Relaxed structures from a DFT study of these cases:
- 1-hexene adsorbed on bare Mo(110)
- the reaction BuCHCH2 → C6H11* + H* (by C-H scission; BuCHCH2 = 1-hexene) on bare Mo(110)

They can include metastable forms and reference structures, such as a clean host or a free molecule. Learned potentials proposed many of the starting structures, and made any amorphous part.

A slab (C6H12Mo64), relaxed in r2SCAN+rVV10 with the first 32 atoms held:
82
Lattice="10.8912 0 0 -3.6304 10.2683 0 0 0 27.5" pbc="T T F"
Mo 0.908 1.284 6
Mo 3.63 1.284 6
Mo 6.353 1.284 6
Mo 9.076 1.284 6
Mo 0 3.851 6
Mo 2.723 3.851 6
Mo 5.446 3.851 6
Mo 8.168 3.851 6
Mo -0.908 6.418 6
Mo 1.815 6.418 6
Mo 4.538 6.418 6
Mo 7.261 6.418 6
Mo -1.815 8.985 6
Mo 0.908 8.985 6
Mo 3.63 8.985 6
Mo 6.353 8.985 6
Mo 0 0 8.223
Mo 2.723 0 8.223
Mo 5.446 0 8.223
Mo 8.168 0 8.223
Mo -0.908 2.567 8.223
Mo 1.815 2.567 8.223
Mo 4.538 2.567 8.223
Mo 7.261 2.567 8.223
Mo -1.815 5.134 8.223
Mo 0.908 5.134 8.223
Mo 3.63 5.134 8.223
Mo 6.353 5.134 8.223
Mo -2.723 7.701 8.223
Mo 0 7.701 8.223
Mo 2.723 7.701 8.223
Mo 5.446 7.701 8.223
Mo 2.716 3.832 10.433
Mo -0.911 6.417 10.444
Mo 6.364 9.012 10.43
Mo 0.909 1.285 10.46
Mo 3.634 1.283 10.451
Mo 6.353 1.282 10.454
Mo 9.073 1.287 10.46
Mo -0.008 3.85 10.46
Mo 5.443 3.852 10.458
Mo 8.164 3.854 10.455
Mo 1.82 6.407 10.468
Mo 4.534 6.418 10.453
Mo 7.252 6.417 10.454
Mo -1.815 8.985 10.451
Mo 0.915 8.982 10.459
Mo 3.628 8.986 10.469
Mo -0.002 0.015 12.578
Mo 2.719 0.006 12.585
Mo 1.841 2.578 12.574
Mo 4.536 2.572 12.585
Mo 7.252 2.576 12.59
Mo 9.975 2.554 12.583
Mo 0.88 5.124 12.583
Mo 6.342 5.117 12.634
Mo 9.037 5.151 12.585
Mo -2.706 7.689 12.578
Mo -0.01 7.709 12.589
Mo 5.471 7.72 12.577
Mo 1.819 10.267 12.599
Mo 4.526 10.252 12.597
Mo 3.655 5.201 12.661
Mo 2.642 7.705 12.664
C 4.971 6.233 14.359
C 3.477 6.265 14.558
H 5.402 7.275 14.556
H 3.156 7.345 14.688
H 0.964 4.992 14.889
H 5.523 5.589 15.058
H 0.868 7.442 15.351
H 3.309 4.436 15.642
H -1.275 6.131 15.571
C 2.916 5.456 15.724
C 1.4 5.403 15.831
C 0.721 6.722 16.171
C -0.767 6.557 16.443
H 1.125 4.652 16.581
H 3.313 5.867 16.664
H -1.242 7.515 16.661
H 1.217 7.161 17.045
H -0.939 5.887 17.289

A slab (C6H12Mo64), relaxed in r2SCAN+rVV10 with the first 32 atoms held:
82
Lattice="10.8912 0 0 -3.6304 10.2683 0 0 0 27.5" pbc="T T F"
Mo 0.908 1.284 6
Mo 3.63 1.284 6
Mo 6.353 1.284 6
Mo 9.076 1.284 6
Mo 0 3.851 6
Mo 2.723 3.851 6
Mo 5.446 3.851 6
Mo 8.168 3.851 6
Mo -0.908 6.418 6
Mo 1.815 6.418 6
Mo 4.538 6.418 6
Mo 7.261 6.418 6
Mo -1.815 8.985 6
Mo 0.908 8.985 6
Mo 3.63 8.985 6
Mo 6.353 8.985 6
Mo 0 0 8.223
Mo 2.723 0 8.223
Mo 5.446 0 8.223
Mo 8.168 0 8.223
Mo -0.908 2.567 8.223
Mo 1.815 2.567 8.223
Mo 4.538 2.567 8.223
Mo 7.261 2.567 8.223
Mo -1.815 5.134 8.223
Mo 0.908 5.134 8.223
Mo 3.63 5.134 8.223
Mo 6.353 5.134 8.223
Mo -2.723 7.701 8.223
Mo 0 7.701 8.223
Mo 2.723 7.701 8.223
Mo 5.446 7.701 8.223
Mo 9.055 1.264 10.429
Mo 1.831 6.431 10.431
Mo -1.816 8.989 10.444
Mo 0.905 1.293 10.455
Mo 3.626 1.288 10.455
Mo 6.349 1.286 10.461
Mo -0.002 3.853 10.452
Mo 2.72 3.854 10.459
Mo 5.447 3.852 10.455
Mo 8.166 3.852 10.47
Mo -0.895 6.417 10.468
Mo 4.54 6.413 10.452
Mo 7.267 6.411 10.458
Mo 0.905 8.993 10.461
Mo 3.63 8.983 10.46
Mo 6.354 8.983 10.451
Mo 2.694 0.032 12.585
Mo 5.456 0.013 12.583
Mo 9.974 2.536 12.576
Mo 1.825 2.585 12.635
Mo 4.525 2.573 12.59
Mo 7.269 2.584 12.597
Mo 3.626 5.135 12.588
Mo 6.351 5.131 12.602
Mo 0.003 7.733 12.579
Mo 2.724 7.673 12.571
Mo 5.44 7.7 12.587
Mo 8.156 7.708 12.593
Mo -3.613 10.255 12.578
Mo 4.524 10.266 12.577
Mo 0.853 5.09 12.66
Mo 9.042 5.207 12.658
C 0.311 3.509 14.36
H -0.525 2.752 14.557
C -0.222 4.905 14.552
H -1.349 4.846 14.672
H 0.199 7.702 14.89
H 1.1 3.208 15.063
H -2.176 7.067 15.228
H -1.547 9.501 15.592
C 0.334 5.704 15.727
H 1.427 5.656 15.674
C -0.099 7.159 15.818
C -1.577 7.394 16.094
C -1.882 8.851 16.407
H -2.952 9.018 16.539
H 0.494 7.653 16.596
H 0.048 5.202 16.664
H -1.895 6.756 16.927
H -1.369 9.17 17.318

A slab (C6H12Mo64), relaxed in r2SCAN+rVV10 with the first 32 atoms held:
82
Lattice="10.8912 0 0 -3.6304 10.2683 0 0 0 27.5" pbc="T T F"
Mo 0.908 1.284 6
Mo 3.63 1.284 6
Mo 6.353 1.284 6
Mo 9.076 1.284 6
Mo 0 3.851 6
Mo 2.723 3.851 6
Mo 5.446 3.851 6
Mo 8.168 3.851 6
Mo -0.908 6.418 6
Mo 1.815 6.418 6
Mo 4.538 6.418 6
Mo 7.261 6.418 6
Mo -1.815 8.985 6
Mo 0.908 8.985 6
Mo 3.63 8.985 6
Mo 6.353 8.985 6
Mo 0 0 8.223
Mo 2.723 0 8.223
Mo 5.446 0 8.223
Mo 8.168 0 8.223
Mo -0.908 2.567 8.223
Mo 1.815 2.567 8.223
Mo 4.538 2.567 8.223
Mo 7.261 2.567 8.223
Mo -1.815 5.134 8.223
Mo 0.908 5.134 8.223
Mo 3.63 5.134 8.223
Mo 6.353 5.134 8.223
Mo -2.723 7.701 8.223
Mo 0 7.701 8.223
Mo 2.723 7.701 8.223
Mo 5.446 7.701 8.223
Mo 6.346 1.284 10.445
Mo -0.002 3.851 10.444
Mo 8.167 3.855 10.441
Mo -0.906 6.419 10.447
Mo 7.277 6.42 10.447
Mo 0.908 8.982 10.449
Mo 3.625 8.99 10.445
Mo 0.9 1.281 10.458
Mo 3.63 1.277 10.451
Mo 9.072 1.284 10.452
Mo 2.715 3.841 10.453
Mo 5.43 3.863 10.467
Mo 1.83 6.407 10.468
Mo 4.542 6.429 10.454
Mo -1.814 8.986 10.46
Mo 6.35 8.989 10.469
Mo 5.447 0.003 12.59
Mo 8.156 0.008 12.589
Mo 1.777 2.575 12.591
Mo 4.567 2.581 12.616
Mo 7.269 2.563 12.579
Mo 9.959 2.574 12.577
Mo -1.815 5.132 12.594
Mo 6.371 5.113 12.605
Mo 0.883 5.158 12.568
Mo -2.715 7.696 12.584
Mo -0.001 7.704 12.596
Mo 2.709 7.721 12.585
Mo 5.417 7.737 12.567
Mo -0.899 10.253 12.576
Mo 7.262 10.257 12.584
Mo 3.663 5.116 12.732
H 1.399 2.975 14.637
C 4.128 3.944 14.619
C 4.984 5.132 14.566
H 4.756 3.002 14.657
H 6.082 4.91 14.68
H 4.73 5.963 15.224
H 2.593 1.794 15.305
H -0.513 1.61 15.55
C 2.065 2.732 15.513
C 3.049 3.871 15.687
H 2.508 4.825 15.719
H 0.633 0.463 16.242
C 0.111 1.406 16.428
C 1.096 2.539 16.672
H 3.539 3.764 16.666
H 0.555 3.477 16.843
H 10.334 1.262 17.279
H 1.678 2.344 17.58

A slab (C6H12Mo64), relaxed in r2SCAN+rVV10 with the first 32 atoms held:
82
Lattice="10.8912 0 0 -3.6304 10.2683 0 0 0 27.5" pbc="T T F"
Mo 0.908 1.284 6
Mo 3.63 1.284 6
Mo 6.353 1.284 6
Mo 9.076 1.284 6
Mo 0 3.851 6
Mo 2.723 3.851 6
Mo 5.446 3.851 6
Mo 8.168 3.851 6
Mo -0.908 6.418 6
Mo 1.815 6.418 6
Mo 4.538 6.418 6
Mo 7.261 6.418 6
Mo -1.815 8.985 6
Mo 0.908 8.985 6
Mo 3.63 8.985 6
Mo 6.353 8.985 6
Mo 0 0 8.223
Mo 2.723 0 8.223
Mo 5.446 0 8.223
Mo 8.168 0 8.223
Mo -0.908 2.567 8.223
Mo 1.815 2.567 8.223
Mo 4.538 2.567 8.223
Mo 7.261 2.567 8.223
Mo -1.815 5.134 8.223
Mo 0.908 5.134 8.223
Mo 3.63 5.134 8.223
Mo 6.353 5.134 8.223
Mo -2.723 7.701 8.223
Mo 0 7.701 8.223
Mo 2.723 7.701 8.223
Mo 5.446 7.701 8.223
Mo 0.897 1.256 10.43
Mo 8.173 3.849 10.446
Mo 2.727 3.855 10.446
Mo 4.544 6.44 10.434
Mo 3.635 1.281 10.462
Mo 6.342 1.287 10.461
Mo 9.076 1.286 10.459
Mo 0.012 3.85 10.454
Mo 5.439 3.856 10.464
Mo -0.897 6.413 10.458
Mo 1.82 6.413 10.462
Mo 7.264 6.419 10.456
Mo -1.812 8.983 10.452
Mo 0.905 8.987 10.457
Mo 3.626 8.985 10.459
Mo 6.352 8.984 10.462
Mo 1.805 2.53 12.546
Mo 2.737 0.009 12.598
Mo 5.443 0.01 12.6
Mo 7.252 2.573 12.585
Mo 9.964 2.578 12.598
Mo -1.803 5.131 12.563
Mo 6.378 5.141 12.57
Mo -2.72 7.713 12.588
Mo 0.002 7.712 12.576
Mo 2.733 7.704 12.587
Mo 5.427 7.683 12.585
Mo 7.264 10.242 12.572
Mo 4.537 10.263 12.592
Mo 4.612 2.58 12.682
Mo 0.941 5.127 12.677
Mo 3.626 5.089 12.65
C 2.189 3.991 14.369
H 1.842 2.902 14.504
C 3.683 3.978 14.533
H 0.552 5.49 14.715
H 4.064 2.945 14.762
H -0.327 2.577 14.954
H -1.373 3.983 15.238
H 4.108 4.643 15.289
C 1.312 4.843 15.272
C -0.69 3.28 15.734
H 1.943 5.59 15.759
H 8.591 1.964 16.326
C 0.494 4.054 16.303
C 9.442 2.477 16.777
H 1.17 3.367 16.826
H 0.115 4.755 17.054
H 10.085 1.724 17.237
H 9.065 3.129 17.568

A slab (C6H12Mo64), relaxed in r2SCAN+rVV10 with the first 32 atoms held:
82
Lattice="10.8912 0 0 -3.6304 10.2683 0 0 0 27.5" pbc="T T F"
Mo 0.908 1.284 6
Mo 3.63 1.284 6
Mo 6.353 1.284 6
Mo 9.076 1.284 6
Mo 0 3.851 6
Mo 2.723 3.851 6
Mo 5.446 3.851 6
Mo 8.168 3.851 6
Mo -0.908 6.418 6
Mo 1.815 6.418 6
Mo 4.538 6.418 6
Mo 7.261 6.418 6
Mo -1.815 8.985 6
Mo 0.908 8.985 6
Mo 3.63 8.985 6
Mo 6.353 8.985 6
Mo 0 0 8.223
Mo 2.723 0 8.223
Mo 5.446 0 8.223
Mo 8.168 0 8.223
Mo -0.908 2.567 8.223
Mo 1.815 2.567 8.223
Mo 4.538 2.567 8.223
Mo 7.261 2.567 8.223
Mo -1.815 5.134 8.223
Mo 0.908 5.134 8.223
Mo 3.63 5.134 8.223
Mo 6.353 5.134 8.223
Mo -2.723 7.701 8.223
Mo 0 7.701 8.223
Mo 2.723 7.701 8.223
Mo 5.446 7.701 8.223
Mo -0.008 3.828 10.432
Mo 1.813 6.413 10.447
Mo 7.258 6.417 10.446
Mo 3.641 9.013 10.429
Mo 0.914 1.285 10.457
Mo 3.633 1.279 10.456
Mo 6.351 1.285 10.454
Mo 9.077 1.283 10.461
Mo 8.164 3.849 10.457
Mo 2.718 3.854 10.46
Mo 5.434 3.855 10.457
Mo -0.902 6.414 10.466
Mo 4.527 6.416 10.452
Mo -1.805 8.983 10.46
Mo 0.904 8.985 10.463
Mo 6.353 8.982 10.455
Mo 8.167 0.019 12.579
Mo 10.888 0.001 12.589
Mo -0.892 2.585 12.584
Mo 1.804 2.566 12.58
Mo 4.538 2.558 12.574
Mo 7.258 2.559 12.585
Mo 9.049 5.127 12.57
Mo 0.913 5.179 12.644
Mo 6.335 5.15 12.573
Mo 2.746 7.734 12.555
Mo 5.471 7.696 12.576
Mo 8.165 7.694 12.597
Mo -0.903 10.257 12.599
Mo 1.802 10.258 12.598
Mo 3.597 5.137 12.689
Mo -0.077 7.689 12.676
C 2.321 6.258 14.367
C 0.828 6.284 14.526
H 2.688 7.341 14.506
H 3.942 4.735 14.691
H 0.459 7.322 14.753
C 3.201 5.4 15.259
H 0.395 5.628 15.285
H 4.679 6.901 15.666
H 2.576 4.661 15.772
C 4.055 6.201 16.238
H 4.747 5.523 16.75
H 2.528 7.635 16.743
C 3.224 6.965 17.261
H 4.689 8.508 17.664
H 2.606 6.258 17.825
C 4.092 7.776 18.213
H 4.78 7.13 18.763
H 3.487 8.317 18.942

A slab (C6H12Mo64), relaxed in r2SCAN+rVV10 with the first 32 atoms held:
82
Lattice="10.8912 0 0 -3.6304 10.2683 0 0 0 27.5" pbc="T T F"
Mo 0.908 1.284 6
Mo 3.63 1.284 6
Mo 6.353 1.284 6
Mo 9.076 1.284 6
Mo 0 3.851 6
Mo 2.723 3.851 6
Mo 5.446 3.851 6
Mo 8.168 3.851 6
Mo -0.908 6.418 6
Mo 1.815 6.418 6
Mo 4.538 6.418 6
Mo 7.261 6.418 6
Mo -1.815 8.985 6
Mo 0.908 8.985 6
Mo 3.63 8.985 6
Mo 6.353 8.985 6
Mo 0 0 8.223
Mo 2.723 0 8.223
Mo 5.446 0 8.223
Mo 8.168 0 8.223
Mo -0.908 2.567 8.223
Mo 1.815 2.567 8.223
Mo 4.538 2.567 8.223
Mo 7.261 2.567 8.223
Mo -1.815 5.134 8.223
Mo 0.908 5.134 8.223
Mo 3.63 5.134 8.223
Mo 6.353 5.134 8.223
Mo -2.723 7.701 8.223
Mo 0 7.701 8.223
Mo 2.723 7.701 8.223
Mo 5.446 7.701 8.223
Mo 6.351 1.284 10.449
Mo 2.713 3.831 10.427
Mo 8.169 3.85 10.449
Mo 4.54 6.429 10.442
Mo 6.371 8.992 10.438
Mo 0.907 1.281 10.463
Mo 3.634 1.282 10.458
Mo 9.077 1.278 10.456
Mo 0.002 3.854 10.452
Mo 5.428 3.857 10.469
Mo -0.907 6.417 10.453
Mo 1.829 6.413 10.465
Mo 7.261 6.416 10.465
Mo -1.814 8.982 10.462
Mo 0.907 8.986 10.451
Mo 3.635 8.979 10.461
Mo 8.165 0.006 12.574
Mo -0.896 2.564 12.586
Mo 1.817 2.575 12.575
Mo 4.539 2.564 12.595
Mo 7.283 2.551 12.591
Mo -1.803 5.135 12.59
Mo 0.909 5.132 12.58
Mo 6.419 5.076 12.597
Mo 0.003 7.704 12.596
Mo 2.673 7.734 12.624
Mo 5.447 7.675 12.606
Mo 8.163 7.699 12.596
Mo -0.911 10.259 12.59
Mo 1.822 10.26 12.59
Mo 7.26 10.259 12.589
Mo 3.649 5.159 12.688
C 4.028 6.789 14.323
H 4.98 7.332 14.62
H 3.175 7.403 14.717
H 6.164 4.992 14.816
C 4.011 5.396 14.835
H 4.686 2.816 14.935
H 7.144 2.775 15.263
H 3.113 5.15 15.405
C 5.261 4.832 15.462
H 5.813 0.668 15.67
C 5.148 3.352 15.793
C 6.465 2.677 16.13
H 5.525 5.387 16.376
C 6.302 1.21 16.487
H 4.428 3.217 16.609
H 7.266 0.732 16.667
H 6.96 3.219 16.944
H 5.686 1.088 17.382

A slab (C6H12Mo64), relaxed in r2SCAN+rVV10 with the first 32 atoms held:
82
Lattice="10.8912 0 0 -3.6304 10.2683 0 0 0 27.5" pbc="T T F"
Mo 0.908 1.284 6
Mo 3.63 1.284 6
Mo 6.353 1.284 6
Mo 9.076 1.284 6
Mo 0 3.851 6
Mo 2.723 3.851 6
Mo 5.446 3.851 6
Mo 8.168 3.851 6
Mo -0.908 6.418 6
Mo 1.815 6.418 6
Mo 4.538 6.418 6
Mo 7.261 6.418 6
Mo -1.815 8.985 6
Mo 0.908 8.985 6
Mo 3.63 8.985 6
Mo 6.353 8.985 6
Mo 0 0 8.223
Mo 2.723 0 8.223
Mo 5.446 0 8.223
Mo 8.168 0 8.223
Mo -0.908 2.567 8.223
Mo 1.815 2.567 8.223
Mo 4.538 2.567 8.223
Mo 7.261 2.567 8.223
Mo -1.815 5.134 8.223
Mo 0.908 5.134 8.223
Mo 3.63 5.134 8.223
Mo 6.353 5.134 8.223
Mo -2.723 7.701 8.223
Mo 0 7.701 8.223
Mo 2.723 7.701 8.223
Mo 5.446 7.701 8.223
Mo 0.898 1.249 10.427
Mo 8.167 3.852 10.444
Mo -0.902 6.413 10.449
Mo 4.552 6.438 10.426
Mo 3.627 1.284 10.472
Mo 6.345 1.283 10.452
Mo 9.075 1.283 10.453
Mo 0.007 3.844 10.457
Mo 2.721 3.854 10.46
Mo 5.439 3.861 10.464
Mo 1.826 6.412 10.461
Mo 7.266 6.419 10.455
Mo -1.811 8.984 10.455
Mo 0.908 8.983 10.451
Mo 3.627 8.983 10.457
Mo 6.342 8.977 10.455
Mo -0.001 0.008 12.603
Mo 8.177 0.009 12.589
Mo 1.736 2.535 12.642
Mo 7.24 2.571 12.591
Mo 9.951 2.585 12.573
Mo 3.627 5.104 12.643
Mo 6.377 5.139 12.58
Mo 9.063 5.126 12.582
Mo -2.706 7.706 12.579
Mo 0.007 7.698 12.569
Mo 2.733 7.709 12.582
Mo 5.432 7.687 12.573
Mo -0.893 10.267 12.607
Mo 1.813 10.264 12.604
Mo 4.616 2.547 12.663
Mo 0.909 5.132 12.667
H 1.459 0.876 13.753
C 2.193 4.083 14.147
C 3.617 3.819 14.438
H 3.897 2.724 14.58
H 0.511 5.402 14.722
C 1.328 4.759 15.187
H 4.039 4.329 15.312
H 0.066 3.051 15.506
H 8.793 4.347 15.84
H 1.92 5.485 15.758
H -1.288 5.914 15.784
C 0.615 3.778 16.119
C -1.556 5.083 16.443
H 1.384 3.212 16.656
C -0.337 4.448 17.105
H 8.64 5.479 17.186
H 0.208 5.203 17.684
H -0.672 3.695 17.824
